Relaxed structures from a DFT study of these cases:
- the sublimation Ga2(dmae)2(Me)4(s) → Ga2(dmae)2(Me)4(g); molecular crystal, hypothetical packing copied from the In analogue
- the sublimation 1/2 Ga2(dmae)2(Me)4(s) → GaC6H16NO(g); molecular crystal, hypothetical packing copied from the In analogue
- gaseous Ga2(dmae)2(Me)4 in the saturated vapor over solid Ga2(dmae)2(Me)4; molecular crystal, hypothetical packing copied from the In analogue
- gaseous GaC6H16NO in the saturated vapor over solid Ga2(dmae)2(Me)4; molecular crystal, hypothetical packing copied from the In analogue
- gaseous GaC6H16NO, the monomer of Ga2(dmae)2(Me)4; hypothetical packing copied from the In analogue

They can include metastable forms, forms that only their symmetry keeps from distorting, and reference structures, such as a clean host or a free molecule. Many lattices were held, and may come from another functional.

The crystal (GaC6H16NO), relaxed in rev-vdW-DF2 with the lattice free:
{"group": "Pna2_1", "cell": {"a": 10.095, "b": 15.134, "c": 11.408}, "sites": [["C", "4a", 0.0264, 0.046, 0.055], ["C", "4a", 0.0299, 0.4549, 0.4302], ["C", "4a", 0.0368, 0.7152, 0.4136], ["C", "4a", 0.0555, 0.7726, 0.0753], ["C", "4a", 0.0834, 0.6308, 0.5883], ["C", "4a", 0.1019, 0.2038, 0.4178], ["C", "4a", 0.1112, 0.8694, 0.9155], ["C", "4a", 0.1319, 0.3004, 0.0635], ["C", "4a", 0.1676, 0.1043, 0.7238], ["C", "4a", 0.1852, 0.1324, 0.3593], ["C", "4a", 0.206, 0.4077, 0.7866], ["C", "4a", 0.2074, 0.3685, 0.1364], ["Ga", "4a", 0.1202, 0.0394, 0.5788], ["Ga", "4a", 0.1306, 0.4701, 0.9251], ["H", "4a", 0.0068, 0.1059, 0.1072], ["H", "4a", 0.0127, 0.3943, 0.3788], ["H", "4a", 0.0259, 0.2519, 0.6305], ["H", "4a", 0.0345, 0.0661, 0.9625], ["H", "4a", 0.0411, 0.2664, 0.8509], ["H", "4a", 0.0446, 0.5806, 0.649], ["H", "4a", 0.0529, 0.4348, 0.5208], ["H", "4a", 0.0601, 0.2498, 0.3513], ["H", "4a", 0.0751, 0.9211, 0.8558], ["H", "4a", 0.0784, 0.7768, 0.4516], ["H", "4a", 0.0795, 0.1219, 0.7758], ["H", "4a", 0.0995, 0.2441, 0.1193], ["H", "4a", 0.1033, 0.7151, 0.0322], ["H", "4a", 0.116, 0.6798, 0.3665], ["H", "4a", 0.1169, 0.4889, 0.3933], ["H", "4a", 0.1186, 0.6884, 0.64], ["H", "4a", 0.1228, 0.0192, 0.0829], ["H", "4a", 0.128, 0.0982, 0.2895], ["H", "4a", 0.1288, 0.8058, 0.1316], ["H", "4a", 0.1299, 0.3947, 0.7194], ["H", "4a", 0.1545, 0.8151, 0.8623], ["H", "4a", 0.1549, 0.3818, 0.2199], ["H", "4a", 0.1656, 0.2427, 0.4769], ["H", "4a", 0.1683, 0.6024, 0.5412], ["H", "4a", 0.1897, 0.8979, 0.9705], ["H", "4a", 0.195, 0.8398, 0.6601], ["H", "4a", 0.197, 0.2734, 0.9946], ["H", "4a", 0.2157, 0.9484, 0.2464], ["H", "4a", 0.2218, 0.1655, 0.7025], ["H", "4a", 0.2291, 0.6644, 0.8156], ["H", "4a", 0.2325, 0.0626, 0.7783], ["H", "4a", 0.2491, 0.8441, 0.3117], ["N", "4a", 0.0033, 0.8362, 0.9895], ["N", "4a", 0.0191, 0.3425, 0.0042], ["O", "4a", 0.2238, 0.4472, 0.0722], ["O", "4a", 0.23, 0.0725, 0.445]]}

A free molecule (12 C, 2 Ga, 32 H, 2 N and 2 O atoms), relaxed in rev-vdW-DF2:
50
pbc="F F F"
H 1.992 0.172 -2.518
H 0.397 -0.342 -3.116
H -1.992 -0.172 2.518
H -0.397 0.342 3.116
H 4.266 -1.893 -1.994
H 4.19 -1.888 -0.201
H 3.509 -0.523 -1.111
H 1.551 -4.234 -1.01
H 3.019 -3.955 -0.033
H 3.156 -4.155 -1.81
H -4.266 1.893 1.994
H -4.19 1.888 0.201
H -3.509 0.523 1.111
H -1.551 4.234 1.01
H -3.019 3.955 0.033
H -3.156 4.155 1.81
H 0.686 -2.607 -2.344
H 2.16 -2.168 -3.266
H -0.686 2.607 2.344
H -2.16 2.168 3.266
H 2.806 0.156 1.366
H 3.025 -1.527 1.925
H 1.879 -0.453 2.756
H -1.141 -2.698 1.422
H 0.183 -3.786 0.944
H -0.867 -3.045 -0.298
H -2.806 -0.156 -1.366
H -3.025 1.527 -1.925
H -1.879 0.453 -2.756
H 1.141 2.698 -1.422
H -0.183 3.786 -0.944
H 0.867 3.045 0.298
O 0.568 -0.204 -1.053
O -0.568 0.204 1.053
C 1.135 -0.501 -2.305
C -1.135 0.501 2.305
C 3.648 -1.612 -1.115
C 2.53 -3.736 -0.994
C -3.648 1.612 1.115
C -2.53 3.736 0.994
C 1.579 -1.961 -2.339
C -1.579 1.961 2.339
C 2.285 -0.726 1.769
C -0.36 -2.871 0.664
C -2.285 0.726 -1.769
C 0.36 2.871 -0.664
N 2.35 -2.291 -1.134
N -2.35 2.291 1.134
Ga 0.811 -1.275 0.569
Ga -0.811 1.275 -0.569

A free molecule (12 C, 2 Ga, 32 H, 2 N and 2 O atoms), relaxed in rev-vdW-DF2:
50
pbc="F F F"
H -0.062 -0.672 -3.28
H -1.163 -1.691 -2.326
H 0.22 0.716 2.918
H 1.161 2.062 2.23
H 2.807 -1.587 -4.009
H 3.717 -0.603 -2.815
H 2.062 -0.133 -3.261
H 4.115 -2.402 -1.305
H 3.364 -3.525 -2.486
H 2.767 -3.455 -0.795
H -2.72 1.368 4.057
H -3.529 0.329 2.836
H -1.814 0.066 3.215
H -4.221 2.18 1.499
H -3.528 3.315 2.702
H -3.032 3.404 0.978
H 0.623 -3.035 -1.436
H 0.881 -2.935 -3.207
H -0.849 3.263 1.568
H -0.948 2.888 3.319
H 3.937 0.59 -0.664
H 3.062 1.7 0.415
H 2.651 1.649 -1.313
H 0.845 -2.564 1.039
H 1.398 -1.408 2.268
H 2.592 -2.31 1.311
H -3.472 -0.993 0.801
H -2.469 -1.878 -0.367
H -1.891 -1.657 1.299
H -1.973 1.596 -2.349
H -3.187 2.175 -1.182
H -1.527 2.838 -1.161
O -0.002 -0.358 -1.233
O 0.156 0.903 0.842
C -0.155 -1.231 -2.326
C 0.22 1.488 2.119
C 2.723 -0.99 -3.077
C 3.163 -2.854 -1.624
C -2.588 0.834 3.091
C -3.307 2.719 1.79
C 0.882 -2.35 -2.261
C -0.954 2.444 2.298
C 2.951 1.032 -0.453
C 1.614 -1.808 1.264
C -2.436 -1.169 0.476
C -2.124 1.924 -1.309
N 2.211 -1.799 -1.968
N -2.224 1.761 2.016
Ga 1.573 -0.33 -0.06
Ga -1.517 0.494 -0.086

A free molecule (6 C, 1 Ga, 16 H, 1 N and 1 O atoms), relaxed in rev-vdW-DF2:
25
pbc="F F F"
H -2.552 -0.132 -0.717
H -2.552 -1.906 -0.846
H -0.039 1.428 -2.459
H 0.457 2.159 -0.893
H -1.211 1.575 -1.108
H 1.953 -1.18 -0.8
H 2.288 0.574 -0.786
H 1.779 -0.221 -2.31
H -0.144 -1.97 -1.242
H -0.871 -0.85 -2.443
H -1.499 2.107 1.381
H 0.219 2.436 1.75
H -0.832 1.707 2.979
H 1.133 -1.4 3.121
H 2.305 -0.639 2.025
H 1.453 -2.135 1.537
O -1.607 -1.173 0.838
C -1.94 -1.044 -0.515
C -0.162 1.381 -1.36
C 1.646 -0.21 -1.212
C -0.666 -1.009 -1.365
C -0.608 1.725 1.901
C 1.345 -1.176 2.064
N 0.242 0.056 -0.853
Ga -0.136 -0.105 1.313

A free molecule (6 C, 1 Ga, 16 H, 1 N and 1 O atoms), relaxed in rev-vdW-DF2:
25
pbc="F F F"
H -1.937 1.263 1.344
H -2.689 -0.254 1.887
H -1.365 1.48 -2.008
H 0.375 1.709 -1.621
H -0.86 2.072 -0.39
H -0.065 -1.918 -1.463
H 0.79 -0.581 -2.283
H -0.947 -0.865 -2.622
H -1.768 -1.5 0.003
H -2.646 -0.078 -0.655
H 1.169 2.44 1.158
H 2.436 1.771 0.089
H 2.567 1.588 1.849
H 2.377 -2.092 1.703
H 2.46 -1.944 -0.065
H 1.04 -2.709 0.712
O -0.63 -0.214 2.053
C -1.796 0.156 1.373
C -0.597 1.399 -1.216
C -0.167 -0.891 -1.839
C -1.773 -0.4 -0.054
C 1.856 1.594 1.009
C 1.779 -1.898 0.799
N -0.507 0.01 -0.725
Ga 0.898 -0.137 0.962
